Relaxed point defects in CuGaO2 (Pna21)

Each is one defect in a periodic cell, named by the atoms that it adds and removes. Nearby atoms may have rearranged, and its site needn't be the most stable one. Unless it was free, the lattice is the bulk crystal's, which may come from another functional.

One Cu vacancy (Cu15Ga16O32, charge -1), relaxed in r2SCAN:
63
Lattice="-5.5004 -6.618 5.2365 5.5004 -6.618 5.2365 -5.5004 6.618 5.2365" pbc="T T T"
Cu -0.221 -0.789 2.789
O -2.166 2.241 3.057
O -2.473 -0.76 3.29
O 0.267 -2.61 3.53
Cu 3.035 -3.896 5.04
Ga -5.107 -2.533 5.012
Ga -2.321 -0.763 5.141
Cu -2.493 2.704 5.071
Ga 0.415 -2.473 5.378
Ga -5.097 4.163 5.411
Cu 0.264 -5.832 5.49
Cu -2.739 -4.055 5.545
Cu -5.322 0.802 5.516
O -3.362 -2.238 5.652
O -5.952 -3.944 5.81
O 2.447 -5.857 5.909
O -0.61 -0.99 5.88
O -3.056 0.752 5.921
O -6.141 5.555 5.964
O -2.853 -5.887 6.052
O -0.251 -4.009 6.156
O -5.736 2.595 6.168
Cu -0.139 -7.242 7.623
Ga -5.93 -4.085 7.62
Cu 2.498 -9.325 7.663
Cu -2.996 -2.652 7.713
Cu -5.665 -0.647 7.66
Ga 2.305 -5.847 7.762
Ga -3.193 0.747 7.779
Ga -3.15 -5.757 7.861
Ga -0.42 -4.148 8
Ga -5.924 2.468 8.016
Cu -2.816 -9.151 8.12
Cu -8.325 -2.532 8.135
Cu -0.078 -0.848 8.155
O -4.943 -5.53 8.284
O -2.177 2.244 8.263
O 0.317 -9.22 8.399
O -5.179 -2.574 8.427
O 0.592 -5.636 8.533
O -4.905 0.981 8.542
O -2.5 -7.307 8.636
O -2.187 -4.313 8.571
O -7.942 -0.68 8.63
O -2.423 -0.748 8.556
O -7.703 2.288 8.553
O 0.3 -2.64 8.787
Cu -5.349 -6.024 10.208
Ga -5.09 -2.55 10.276
Ga -2.264 -0.76 10.41
Ga -2.342 -7.459 10.478
Ga -7.837 -0.827 10.479
Cu -2.687 -4.071 10.753
O -0.538 -7.652 10.88
O -3.351 -2.236 10.895
O -6.047 -1.086 10.921
O -5.846 -4.07 11.031
O -3.316 -8.894 11.18
O -8.811 -2.268 11.165
O -2.991 -5.917 11.254
Ga -5.912 -4.154 12.893
Ga -3.187 -5.775 13.105
O -4.983 -5.638 13.441

One Ga vacancy (Cu16Ga15O32, charge -3), loosely relaxed in r2SCAN:
63
Lattice="-5.5004 -6.618 5.2365 5.5004 -6.618 5.2365 -5.5004 6.618 5.2365" pbc="T T T"
Cu -0.249 -0.717 2.542
O -2.13 2.184 3.153
O 0.335 -2.598 3.28
O -2.371 -0.785 3.262
Cu -5.233 0.589 4.998
Cu 0.324 -5.979 5.063
Ga 0.426 -2.584 5.12
Ga -2.395 -0.863 5.119
Ga -5.026 4.077 5.137
Cu -2.552 2.686 5.153
Cu -5.627 -5.899 5.6
Cu -3.196 -4.062 5.598
O -3.392 -2.242 5.693
O -0.613 -1.155 5.701
O 2.393 -5.965 5.897
O -3.045 0.726 5.863
O -5.823 2.611 5.912
O -0.145 -4.104 5.954
O -3.042 -5.898 6.086
O -5.753 -4.108 6.07
O -6.305 -0.347 6.237
Cu -3.36 -2.48 7.636
Cu -5.717 -1.403 7.604
O 0.437 -9.146 7.721
Ga 2.4 -5.893 7.719
Cu -0.272 -0.637 7.724
Ga -3.123 0.821 7.716
Ga -0.393 -4.057 7.766
Ga -5.835 2.453 7.754
Ga -3.108 -5.719 7.936
Ga -5.815 -4.191 7.923
Cu -8.24 -2.575 8.124
Cu 2.269 -9.552 8.166
Cu -2.707 -9.068 8.206
Cu 0.026 -7.357 8.162
O -2.182 2.328 8.285
O 0.663 -5.51 8.38
O -2.103 -4.25 8.446
O -4.804 1.072 8.377
O -7.536 2.198 8.441
O -4.86 -5.669 8.536
O 0.364 -2.547 8.524
O -2.37 -0.703 8.465
O -2.385 -7.236 8.719
O -8.215 -0.72 8.702
O -5.125 -2.71 8.821
Ga -2.362 -0.821 10.314
Ga -7.864 -0.791 10.508
Ga -2.359 -7.263 10.589
Cu -5.498 -5.959 10.725
Cu -2.513 -4.147 10.683
Ga -5.074 -2.497 10.77
O -3.237 -2.33 10.841
Cu -1.883 -9.955 10.921
O -0.592 -1.106 10.89
O -3.364 -8.799 10.983
O -6.107 -0.958 10.971
O -5.963 -4.123 11.097
O -8.839 -2.265 11.133
O -3.344 -5.841 11.287
Ga -5.93 -4.16 13
Ga -3.214 -5.752 13.151
O -4.976 -5.558 13.754

One interstitial Cu atom (Cu17Ga16O32, charge +1), loosely relaxed in r2SCAN:
65
Lattice="-5.5004 -6.618 5.2365 5.5004 -6.618 5.2365 -5.5004 6.618 5.2365" pbc="T T T"
Cu -0.098 -0.828 2.953
O -2.143 2.264 3.1
O -2.326 -0.628 3.418
O 0.232 -2.653 3.548
Cu -2.737 -3.379 4.489
Cu -5.285 -6.047 5.07
Cu 3.013 -3.868 5.094
Ga -5.157 -2.532 5.134
Cu -2.475 2.691 5.082
Ga -2.33 -0.719 5.292
Cu 0.549 -6.16 5.444
Ga 0.422 -2.438 5.389
Ga -5.115 4.13 5.44
Cu -5.335 0.769 5.552
Cu -1.574 -5.01 5.777
O -3.397 -2.205 5.775
O -3.1 -6.102 5.931
O -5.804 -4.103 5.859
O 2.487 -5.833 5.978
O -0.611 -1.001 5.997
O -3.082 0.803 6.005
O -6.091 5.619 6.003
O -5.856 2.586 6.12
O -0.076 -4.01 6.232
Cu -0.26 -7.158 7.618
Ga -5.896 -4.115 7.702
Cu -5.704 -0.643 7.723
Cu 1.955 -8.562 7.837
Ga -3.177 -5.874 7.799
Ga 2.308 -5.807 7.844
Ga -3.202 0.757 7.85
Ga -5.891 2.432 7.965
Cu -2.861 -9.191 8.145
Ga -0.381 -4.143 8.085
Cu -2.87 -2.581 8.088
Cu -8.328 -2.548 8.135
Cu -0.147 -0.814 8.171
O -4.931 -5.588 8.316
O -7.681 2.191 8.343
O -2.206 -4.389 8.413
O -2.164 2.207 8.382
O 0.194 -9.222 8.502
O -5.156 -2.598 8.473
O -2.374 -7.338 8.589
O 0.595 -5.646 8.604
O -7.904 -0.712 8.565
O -2.44 -0.741 8.635
O -4.905 0.975 8.593
O 0.309 -2.611 8.822
Cu -5.243 -6.061 10.321
Ga -5.052 -2.618 10.32
Ga -2.358 -7.46 10.445
Ga -7.876 -1.056 10.404
Ga -2.293 -0.788 10.497
Cu -2.621 -4.045 10.594
O -0.596 -7.678 10.982
O -3.339 -2.264 11.032
O -6.103 -1.196 10.958
O -5.814 -4.131 11.085
O -3.312 -8.889 11.187
O -3.096 -5.915 11.154
O -8.856 -2.397 11.267
Ga -5.953 -4.151 12.926
Ga -3.196 -5.863 13.002
O -4.938 -5.577 13.568

One interstitial Ga atom (Cu16Ga17O32, charge +3), loosely relaxed in r2SCAN:
65
Lattice="-5.5004 -6.618 5.2365 5.5004 -6.618 5.2365 -5.5004 6.618 5.2365" pbc="T T T"
Cu -0.248 -0.653 2.42
O -2.254 2.269 3.032
O -2.336 -0.739 3.115
O 0.342 -2.477 3.389
Ga -2.301 -0.598 4.92
Cu 2.928 -3.915 5.025
Cu -2.623 2.796 4.959
Ga 0.474 -2.507 5.222
Ga -5.058 4.075 5.209
Cu 0.487 -5.428 5.256
Ga -4.959 -2.548 5.263
Cu -5.304 0.745 5.394
Cu -5.364 -5.881 5.472
Cu -2.65 -4.06 5.487
O -3.151 -2.111 5.736
O 2.43 -5.887 5.788
O -6.02 -1.096 5.767
O -3.046 0.854 5.792
O -0.69 -1.092 5.88
O -3.117 -5.885 6.03
O -5.757 -4.037 6.007
O -5.79 2.587 6.014
O -0.508 -3.864 6.115
Ga -1.747 -2.037 7.242
Cu 2.529 -9.314 7.61
Ga 2.326 -5.863 7.637
Cu -5.726 -0.51 7.649
Ga -3.187 0.854 7.64
Cu -0.255 -7.789 7.658
Ga -5.956 -4.183 7.841
Ga -3.272 -6.008 7.882
Ga -0.398 -4.423 7.908
Ga -5.864 2.599 7.886
Cu -2.772 -9.25 8.035
Cu -8.353 -2.428 8.048
Cu 0.426 -0.838 8.314
O 0.63 -5.828 8.389
Cu -3.442 -3.321 8.432
O -2.442 -0.71 8.406
O -4.864 1.085 8.429
O -2.091 2.175 8.352
O -2.135 -4.632 8.533
O -4.987 -5.64 8.57
O -5.198 -2.604 8.59
O -0.189 -2.626 8.561
O -7.817 -0.634 8.626
O -7.594 2.39 8.569
O 0.475 -9.304 8.657
O -2.458 -7.449 8.66
Ga -2.334 -0.794 10.293
Ga -2.305 -7.492 10.505
Ga -5.196 -2.405 10.482
Ga -7.835 -0.753 10.484
Cu -5.26 -5.861 10.645
Cu -2.631 -4.097 10.766
O -3.35 -2.245 10.867
O -0.608 -1.071 10.928
O -6.04 -0.811 10.97
O -8.827 -2.233 11.12
O -3.32 -8.933 11.187
O -5.852 -3.983 11.204
O -3.037 -5.96 11.256
Ga -3.004 -5.686 13.102
Ga -5.82 -4.159 13.057
O -4.789 -5.606 13.649

One interstitial Ga atom (Cu16Ga17O32, charge +1), loosely relaxed in r2SCAN:
65
Lattice="-5.5004 -6.618 5.2365 5.5004 -6.618 5.2365 -5.5004 6.618 5.2365" pbc="T T T"
Cu -0.118 -0.8 2.886
O -2.315 -0.734 3.239
O -2.448 2.332 3.205
O 0.35 -2.636 3.453
Ga -2.192 -0.766 5.094
Cu -2.533 -4.093 5.329
Ga 0.485 -2.538 5.31
Cu -5.066 1.014 5.327
Ga -5.16 4.159 5.322
Cu 0.086 -5.877 5.398
Cu -5.364 -5.689 5.351
Cu 3.47 -4.262 5.389
O -3.456 -2.136 5.363
Cu -2.802 2.502 5.447
O -6.063 5.71 5.835
O -5.594 -3.704 5.931
O -0.541 -1.081 5.892
O -3.146 -5.921 5.96
O 2.314 -5.809 5.988
O -3.004 0.647 5.992
O -0.287 -4.059 6.056
O -5.948 2.666 6.092
Ga -3.851 -2.902 7.123
Cu 2.498 -9.31 7.666
Ga -6.256 -4.152 7.731
Cu -0.727 -7.638 7.813
Ga -3.259 -5.709 7.809
Cu -5.799 -0.752 7.767
Ga 2.269 -5.881 7.853
Ga -0.335 -4.382 7.892
Ga -3.185 0.784 7.85
Ga -5.918 2.483 7.936
Cu -2.827 -9.171 8.057
Cu 0.097 -0.914 8.055
O 0.413 -9.312 8.252
O -5.073 -5.512 8.282
O 0.524 -5.919 8.432
O -4.944 0.966 8.401
O -2.166 2.265 8.393
O -5.424 -2.621 8.486
Cu -2.098 -2.531 8.524
O -2.623 -7.292 8.581
O -2.027 -4.562 8.646
O -7.88 -0.645 8.557
O -7.679 2.303 8.552
O 0.13 -2.742 8.704
O -2.344 -0.628 8.692
Ga 0.25 -8.815 10.005
Cu -5.283 -5.99 10.333
Ga -2.421 -7.367 10.447
Ga -5.154 -2.545 10.357
Ga -7.886 -0.804 10.407
Ga -2.335 -0.681 10.551
Cu -2.577 -3.974 10.675
O -0.617 -7.443 10.896
O -8.86 -2.287 10.949
O -3.411 -2.174 10.946
O -6.117 -1.055 10.924
O -3.224 -8.977 10.997
O -5.869 -4.106 11.045
O -3.142 -5.855 11.221
Ga -5.952 -4.236 12.886
Cu -3.071 -9.023 13.079
Ga -3.167 -5.745 13.072
O -4.958 -5.656 13.579

O in place of one Cu atom (Cu15Ga16O33, charge -1), loosely relaxed in r2SCAN:
64
Lattice="-5.5004 -6.618 5.2365 5.5004 -6.618 5.2365 -5.5004 6.618 5.2365" pbc="T T T"
O -1.275 0.66 1.434
Cu -0.237 -0.736 2.332
O -2.21 2.358 3.13
O 0.372 -2.569 3.298
O -2.635 -0.75 3.35
Cu -4.77 0.967 5.019
Ga -4.998 -2.32 5.108
Ga -2.22 -0.797 5.142
Cu -2.579 2.597 5.111
Ga 0.571 -2.433 5.17
Ga -5.069 3.851 5.216
Cu 3.504 -4.612 5.307
Cu 0.024 -5.81 5.392
Cu -2.67 -4.13 5.483
O -0.448 -0.945 5.622
O 2.011 -5.889 5.729
O -3.225 -2.281 5.712
O -5.897 -0.809 5.714
O -0.293 -3.916 5.914
O -5.858 -3.725 5.865
O -2.939 0.684 6.03
O -5.825 2.347 6.013
O -2.98 -5.918 6.095
Ga -5.933 -4.349 7.62
Cu 2.495 -9.292 7.653
Ga 2.433 -5.805 7.653
Cu -0.172 -7.31 7.835
Ga -0.441 -4.085 7.76
Cu -3.17 -2.287 7.843
Ga -3.091 -5.766 7.94
Cu -5.479 -0.947 7.87
Ga -3.146 0.758 7.879
Ga -5.889 2.468 7.867
Cu -2.878 -9.098 8.03
Cu -8.223 -2.432 8.069
O 0.616 -5.554 8.25
Cu 0.006 -0.78 8.184
O -2.165 -4.238 8.448
O -4.938 0.929 8.356
O 0.328 -9.158 8.498
O -4.884 -5.73 8.458
O -5.161 -2.807 8.495
O -7.653 2.342 8.492
O -2.213 2.301 8.453
O 0.318 -2.624 8.602
O -8.002 -0.611 8.633
O -2.347 -7.297 8.66
O -2.256 -0.673 8.662
Ga -5.161 -2.499 10.331
Ga -2.203 -7.43 10.529
Cu -5.222 -5.694 10.532
Ga -7.951 -0.83 10.477
Ga -2.262 -0.737 10.538
Cu -2.596 -4.001 10.683
O -3.428 -2.214 10.926
O -6.144 -1.026 10.898
O -3.191 -8.923 11.017
O -8.878 -2.312 11.131
O -2.986 -5.887 11.223
O -5.95 -3.955 11.177
O -0.784 -1.634 11.192
Ga -5.965 -4.065 13.044
Ga -3.173 -5.701 13.069
O -4.973 -5.564 13.448

O in place of one Cu atom (Cu15Ga16O33, charge -2, atomic moments summing to 1 μB), loosely relaxed in r2SCAN:
64
Lattice="-5.5004 -6.618 5.2365 5.5004 -6.618 5.2365 -5.5004 6.618 5.2365" pbc="T T T"
O -1.268 0.619 1.497
Cu -0.196 -0.789 2.335
O -2.198 2.34 3.149
O 0.369 -2.581 3.312
O -2.678 -0.781 3.374
Ga -5.008 -2.327 5.102
Cu -4.811 1.054 5.067
Cu -2.581 2.6 5.106
Ga 0.57 -2.434 5.182
Ga -2.232 -0.819 5.153
Ga -5.041 3.797 5.187
Cu 3.374 -4.49 5.307
Cu -0.036 -5.83 5.437
Cu -2.754 -4.156 5.5
O -0.457 -0.955 5.631
O 2.006 -5.915 5.749
O -3.238 -2.302 5.728
O -5.879 -0.794 5.701
O -0.274 -3.924 5.911
O -5.897 -3.717 5.855
O -2.948 0.665 6.019
O -3.022 -5.955 6.08
O -5.899 2.376 6.053
Ga 2.455 -5.83 7.647
Ga -5.938 -4.386 7.592
Cu 2.5 -9.264 7.692
Cu -0.22 -7.256 7.694
Ga -0.402 -4.126 7.753
Ga -3.076 -5.744 7.924
Cu -3.143 -2.264 7.889
Cu -5.435 -0.957 7.884
Ga -3.131 0.771 7.869
Ga -5.904 2.455 7.905
Cu -2.861 -9.045 8.041
Cu -8.234 -2.462 8.069
Cu -0.007 -0.792 8.166
O 0.651 -5.575 8.298
O -4.928 0.921 8.339
O -2.134 -4.23 8.42
O -2.223 2.33 8.388
O 0.31 -9.135 8.493
O -4.848 -5.716 8.454
O -5.153 -2.823 8.475
O -7.669 2.326 8.511
O 0.362 -2.646 8.564
O -8.019 -0.632 8.627
O -2.325 -7.267 8.664
O -2.228 -0.641 8.664
Ga -5.11 -2.517 10.312
Ga -2.186 -7.409 10.529
Cu -5.269 -5.695 10.515
Ga -7.953 -0.858 10.465
Ga -2.197 -0.679 10.556
Cu -2.662 -4.004 10.736
O -3.378 -2.192 10.91
O -6.148 -1.072 10.877
O -3.189 -8.896 11.015
O -8.862 -2.338 11.148
O -0.668 -1.568 11.075
O -2.974 -5.884 11.239
O -5.933 -3.942 11.178
Ga -5.957 -4.055 13.043
Ga -3.19 -5.713 13.083
O -4.982 -5.56 13.471

Cu in place of one O atom (Cu17Ga16O31, charge +1), loosely relaxed in r2SCAN:
64
Lattice="-5.5004 -6.618 5.2365 5.5004 -6.618 5.2365 -5.5004 6.618 5.2365" pbc="T T T"
Cu -2.839 -2.58 2.728
Cu -0.589 -1.147 2.668
O -2.221 2.222 3.025
O -2.583 -0.63 3.231
O 0.437 -2.629 3.462
Cu -2.508 2.698 5.041
Cu -5.317 -6.016 5.127
Cu 2.978 -3.855 5.113
Ga -2.279 -0.683 5.066
Ga -4.983 -2.576 5.236
Cu -5.288 0.592 5.22
Ga 0.449 -2.288 5.319
Ga -5.167 4.056 5.317
Cu -1.979 -4.568 5.438
O -3.159 -2.338 5.551
O -0.501 -0.715 5.606
O 2.303 -5.838 5.843
O -5.804 -4.143 5.822
O -3.103 0.786 5.875
O -3.221 -5.977 6.004
O -5.846 2.512 6.048
O -0.676 -7.534 6.063
O -0.334 -3.788 6.059
O -5.954 -1.159 6.061
Cu -2.825 -1.864 7.32
Ga 2.139 -5.757 7.669
Ga -5.931 -4.23 7.684
Ga -3.152 0.842 7.731
Ga -3.273 -5.942 7.869
Ga -0.605 -4.041 7.864
Ga -5.868 2.506 7.905
Cu -2.915 -9.192 8.146
Cu -8.166 -2.523 8.125
Cu -5.682 -1.685 8.096
Cu -0.195 -7.347 8.226
Cu 0.026 -0.762 8.165
O -5.111 -5.889 8.251
O 0.44 -5.497 8.389
O -2.37 -4.384 8.397
O -4.878 1.003 8.365
O -2.136 2.246 8.377
O -7.621 2.283 8.53
O 0.35 -9.199 8.619
O -2.352 -0.62 8.606
O -2.445 -7.356 8.714
Cu -3.987 -3.338 8.747
O 0.148 -2.586 8.707
O -7.881 -0.724 8.716
Cu -5.364 0.309 10.038
Cu -5.275 -5.339 10.13
Ga -5.216 -2.316 10.464
Ga -2.383 -0.753 10.458
Ga -2.19 -7.455 10.57
Ga -7.927 -0.897 10.585
Cu -2.805 -4.037 10.9
O -3.39 -2.219 11.063
O -0.651 -1.042 11.076
O -3.289 -8.842 11.195
O -5.926 -3.886 11.232
O -8.906 -2.36 11.176
O -2.862 -5.904 11.311
Ga -3.067 -5.812 13.144
Ga -5.891 -4.081 13.066
O -4.865 -5.556 13.548

Cu in place of one Ga atom (Cu17Ga15O32, charge -2), loosely relaxed in r2SCAN:
64
Lattice="-5.5004 -6.618 5.2365 5.5004 -6.618 5.2365 -5.5004 6.618 5.2365" pbc="T T T"
Cu -0.078 -0.795 2.874
O -2.104 2.312 3.041
O -2.269 -0.653 3.372
O 0.239 -2.641 3.511
Cu -4.742 -2.418 4.72
Cu 3.369 -4.142 5.087
Cu -2.523 2.641 5.14
Ga -2.23 -0.733 5.244
Ga -5.043 4.171 5.334
Cu -5.615 -5.822 5.373
Ga 0.483 -2.478 5.354
Cu 0.143 -5.852 5.531
Cu -2.88 -4.021 5.496
Cu -5.623 0.902 5.601
O -5.765 -3.98 5.83
O -6.116 5.6 5.848
O -3.18 -2.171 5.858
O -0.494 -0.996 5.935
O -2.95 -5.88 6.002
O 2.381 -5.941 5.97
O -2.993 0.781 5.971
O -0.186 -4.018 6.111
O -5.782 2.701 6.161
Cu -5.794 -0.985 7.596
Ga -5.837 -4.048 7.652
Cu -2.946 -2.713 7.725
Ga -3.095 -5.763 7.845
Ga 2.391 -5.812 7.816
Ga -3.324 0.728 7.796
Ga -0.366 -4.121 7.944
Cu 2.191 -8.949 7.957
Cu 0.025 -7.316 8.028
Ga -6.008 2.45 8.014
Cu -2.889 -9.118 8.092
Cu -8.2 -2.475 8.071
Cu -0.201 -0.801 8.14
O 0.063 -9.207 8.158
O -4.883 -5.541 8.301
O -2.341 2.254 8.274
O -7.811 2.358 8.403
O 0.668 -5.562 8.493
O -5.059 -2.614 8.538
O -5.042 0.924 8.47
O -2.466 -7.306 8.619
O -2.111 -4.342 8.558
O -2.501 -0.743 8.59
O -8.061 -0.634 8.612
O 0.305 -2.597 8.73
Cu -5.221 -6.031 10.253
Ga -5.069 -2.579 10.394
Ga -7.803 -0.794 10.44
Ga -2.375 -0.833 10.435
Ga -2.309 -7.501 10.476
Cu -2.591 -4.199 10.691
O -6.023 -1.055 10.825
O -0.529 -7.539 10.889
O -5.885 -4.132 10.988
O -3.301 -2.364 10.986
O -3.238 -8.998 11.067
O -8.787 -2.239 11.099
O -3.179 -6.004 11.215
Ga -6.099 -4.182 12.838
Ga -3.278 -5.737 13.058
O -5.072 -5.575 13.497

Cu in place of one Ga atom (Cu17Ga15O32, charge -1, atomic moments summing to 1 μB), relaxed in r2SCAN:
64
Lattice="-5.5004 -6.618 5.2365 5.5004 -6.618 5.2365 -5.5004 6.618 5.2365" pbc="T T T"
Cu -0.099 -0.796 2.88
O -2.106 2.294 3.055
O -2.327 -0.694 3.38
O 0.256 -2.636 3.52
Cu -4.777 -2.42 4.794
Cu 3.427 -4.161 5.08
Cu -2.524 2.65 5.115
Ga -2.209 -0.737 5.254
Ga 0.495 -2.488 5.369
Ga -5.082 4.16 5.363
Cu -2.774 -4.063 5.485
Cu 0.145 -5.858 5.56
Cu -5.535 0.851 5.578
O -5.74 -4.036 5.834
O -3.147 -2.233 5.795
O -6.117 5.606 5.922
O -2.976 -5.906 5.99
O 2.384 -5.923 5.99
O -0.48 -0.992 5.954
O -3.011 0.757 5.983
O -0.23 -4.012 6.12
O -5.799 2.657 6.156
Ga -5.844 -4.068 7.649
Cu -5.775 -0.806 7.625
Cu -3.063 -2.656 7.716
Ga -3.099 -5.773 7.84
Ga 2.365 -5.818 7.839
Ga -3.317 0.731 7.819
Cu 2.08 -8.913 7.932
Cu -0.077 -7.28 7.903
Ga -0.388 -4.111 7.963
Ga -6.01 2.467 8.015
Cu -2.913 -9.115 8.08
Cu -8.206 -2.491 8.075
O 0.091 -9.203 8.224
Cu -0.177 -0.768 8.18
O -4.888 -5.552 8.303
O -2.327 2.26 8.278
O -7.815 2.378 8.412
O 0.638 -5.565 8.518
O -2.152 -4.312 8.52
O -5.091 -2.592 8.5
O -5.032 0.954 8.524
O -2.425 -7.306 8.607
O -2.506 -0.747 8.613
O -8.022 -0.64 8.593
O 0.26 -2.579 8.753
Cu -5.21 -6.041 10.252
Cu -0.016 -12.495 10.397
Ga -5.067 -2.568 10.356
Ga -7.823 -0.826 10.433
Ga -2.281 -7.516 10.467
Ga -2.355 -0.811 10.462
Cu -2.588 -4.162 10.664
O -0.497 -7.602 10.891
O -6.04 -1.069 10.86
O -5.865 -4.119 10.992
O -3.315 -2.339 11.003
O -3.221 -9.007 11.069
O -8.81 -2.263 11.108
O -3.131 -5.999 11.193
Ga -6.092 -4.165 12.834
Ga -3.239 -5.735 13.035
O -5.035 -5.545 13.501

Ga in place of one O atom (Cu16Ga17O31, charge +1), loosely relaxed in r2SCAN:
64
Lattice="-5.5004 -6.618 5.2365 5.5004 -6.618 5.2365 -5.5004 6.618 5.2365" pbc="T T T"
Cu -0.126 -0.662 2.784
Cu -2.956 -2.516 2.985
O 0.287 -2.603 3.324
O -2.044 2.338 3.286
O -2.377 -0.664 3.468
Cu -2.538 -3.923 5.044
Cu 0.273 -5.591 5.163
Ga 0.372 -2.415 5.17
Ga -5.058 4.108 5.197
Cu -5.346 -5.88 5.33
Ga -5.077 -2.537 5.267
Ga -2.399 -0.904 5.324
Cu 2.798 -3.98 5.446
Cu -2.455 2.346 5.376
O -3.134 -5.926 5.663
O -6.109 -1.047 5.819
O -0.59 -0.938 5.774
O -5.84 -4.085 5.931
O -6.024 5.582 5.863
O 2.526 -5.77 6.048
O -0.419 -3.904 5.965
O -3.358 -2.364 6.04
O -3.213 0.611 6.037
O -5.822 2.586 5.999
Cu -2.972 -9.485 7.506
Ga -3.197 -6.103 7.476
Ga -0.46 -4.132 7.794
Ga -5.816 -3.849 7.82
Cu -0.307 -7.3 7.896
Ga 2.465 -5.744 7.9
Cu -5.974 -1.354 7.946
Ga -3.207 0.737 7.893
Ga -5.826 2.396 7.883
O -2.146 -4.741 8.241
Cu -3.857 -2.335 8.236
Cu -0.047 -0.758 8.15
O -2.441 -7.573 8.346
O -7.665 2.217 8.287
O -4.773 -5.468 8.369
O 0.671 -5.52 8.358
O -7.896 -0.727 8.365
O -5.005 0.811 8.375
O -2.205 2.218 8.486
O 0.166 -2.607 8.607
O 0.317 -9.184 8.651
O -2.551 -0.81 8.686
Ga -3.406 -4.43 9.677
Ga -2.265 -7.453 10.196
Cu 0.269 -6.138 10.173
Ga -7.779 -0.815 10.223
Ga -4.987 -2.318 10.403
Ga -2.282 -0.676 10.522
Cu -5.744 -5.681 10.778
O -8.772 -2.287 10.839
O -3.35 -8.792 10.918
O -3.049 -5.928 10.952
O -6.076 -0.872 10.955
O -5.846 -3.813 11.238
Cu -2.077 -3.234 11.236
O -3.432 -1.866 11.42
Ga -3.167 -5.827 12.839
Cu -2.821 -9.291 12.875
Ga -5.959 -4.051 13.102
O -4.909 -5.573 13.431

Ga in place of one O atom (Cu16Ga17O31, charge -1), loosely relaxed in r2SCAN:
64
Lattice="-5.5004 -6.618 5.2365 5.5004 -6.618 5.2365 -5.5004 6.618 5.2365" pbc="T T T"
Cu -0.361 -0.744 2.374
Cu -2.918 -2.616 2.792
O -2.34 2.155 3.067
O -2.464 -0.723 3.33
O 0.274 -2.466 3.389
Cu 0.175 -5.965 5.048
Ga 0.344 -2.415 5.243
Ga -2.322 -0.703 5.182
Ga -4.975 4.012 5.178
Cu -5.321 0.804 5.315
Cu -5.438 -5.999 5.397
Cu -2.557 -4.077 5.362
Cu 3.033 -3.918 5.373
Ga -5.027 -2.562 5.481
O -0.547 -0.833 5.733
O -5.937 -4.201 5.823
O -3.179 -2.257 5.759
O 2.353 -5.926 5.905
O -0.341 -4.001 5.944
O -3.097 0.805 5.938
O -0.625 -7.477 6.031
O -3.14 -5.899 5.957
O -5.814 2.598 6.003
Cu -5.849 -0.25 7.548
Ga 2.168 -5.932 7.745
Cu -0.279 -1.108 7.739
Ga -3.226 -5.76 7.809
Ga -5.995 -4.289 7.791
Ga -0.396 -4.218 7.784
Ga -3.205 0.868 7.788
Ga -5.985 2.673 7.85
Cu -0.355 -7.785 7.985
Cu -2.591 -2.433 7.976
Cu -2.788 -9.14 8.054
Cu -8.102 -2.56 8.129
Ga -4.987 -2.21 8.315
O -4.976 -5.796 8.434
O 0.432 -5.765 8.364
O -2.192 -4.297 8.361
O -2.196 2.288 8.445
O -4.894 1.279 8.466
O -7.693 2.2 8.451
O -2.488 -7.273 8.564
O 0.447 -2.751 8.575
O -7.906 -0.718 8.637
O -2.323 -0.593 8.562
O 0.472 -9.352 8.828
Cu -7.513 -4.103 10.316
Ga -2.406 -7.459 10.406
Cu -5.248 -5.432 10.367
Ga -2.375 -0.822 10.418
Ga -7.836 -0.815 10.523
Ga -5.124 -2.406 10.628
Cu -2.789 -4.065 10.69
O -0.615 -7.626 10.843
O -0.59 -1.183 10.875
O -8.759 -2.345 11.041
O -3.407 -8.858 11.079
O -3.044 -5.925 11.229
O -3.285 -2.249 11.204
O -5.821 -3.932 11.508
Ga -3.218 -5.855 13.082
Ga -5.874 -4.216 13.347
O -4.969 -5.81 13.639

Ga in place of one Cu atom (Cu15Ga17O32, charge +2), loosely relaxed in r2SCAN:
64
Lattice="-5.5004 -6.618 5.2365 5.5004 -6.618 5.2365 -5.5004 6.618 5.2365" pbc="T T T"
Cu -2.857 -2.525 2.838
Cu -0.068 -0.868 2.877
O 0.309 -2.675 3.317
O -2.158 2.28 3.346
O -2.436 -0.698 3.431
Cu -2.406 -3.778 4.995
Cu 0.152 -5.993 5.082
Cu -5.308 0.633 5.085
Ga -5.075 4.168 5.11
Ga 0.403 -2.555 5.167
Ga -5.084 -2.395 5.308
Ga -2.366 -0.849 5.28
Ga -4.994 -5.739 5.523
Cu 2.752 -4.054 5.534
Cu -2.72 2.519 5.518
O -0.578 -1.077 5.796
O -3.118 -5.967 5.861
O -0.379 -4.077 5.89
O -6.121 -0.982 5.939
O -5.877 2.674 5.857
O -5.769 -4.036 5.966
O -3.337 -2.308 5.954
O -3.088 0.686 6.026
O 2.54 -5.891 6.06
Cu -2.998 -9.325 7.679
O -4.982 -5.711 7.735
Ga -0.411 -4.066 7.745
Ga -5.959 2.482 7.692
Ga -3.1 -5.887 7.776
Cu -0.239 -0.63 7.85
Ga 2.359 -5.786 7.907
Ga -5.959 -4.102 7.894
Ga -3.177 0.862 7.877
Cu -0.153 -7.344 8.097
Cu -2.845 -2.513 8.126
Cu -5.669 -0.851 8.132
O -2.188 -4.373 8.294
O -4.976 1.027 8.328
O -7.702 2.218 8.328
O 0.574 -5.52 8.373
O 0.33 -2.542 8.498
O -7.964 -0.794 8.517
O -2.437 -7.388 8.583
O -2.431 -0.665 8.631
O -2.21 2.303 8.594
O 0.308 -9.171 8.702
O -5.153 -2.684 8.741
Cu -2.478 -3.948 10.311
Ga -7.712 -0.852 10.343
Ga -2.342 -7.356 10.447
Ga -2.315 -0.793 10.484
Ga -4.999 -2.527 10.608
O -0.437 -0.79 10.798
O -8.814 -2.244 10.943
O -3.351 -8.846 10.969
Cu -5.447 -5.892 10.987
O -3.134 -5.847 11.197
O -3.23 -2.264 11.168
O -6.047 -1.05 11.156
O -5.664 -4.051 11.434
Cu -2.973 -9.331 12.961
Ga -3.231 -5.877 13.054
Ga -5.952 -4.094 13.272
O -4.91 -5.551 14.021
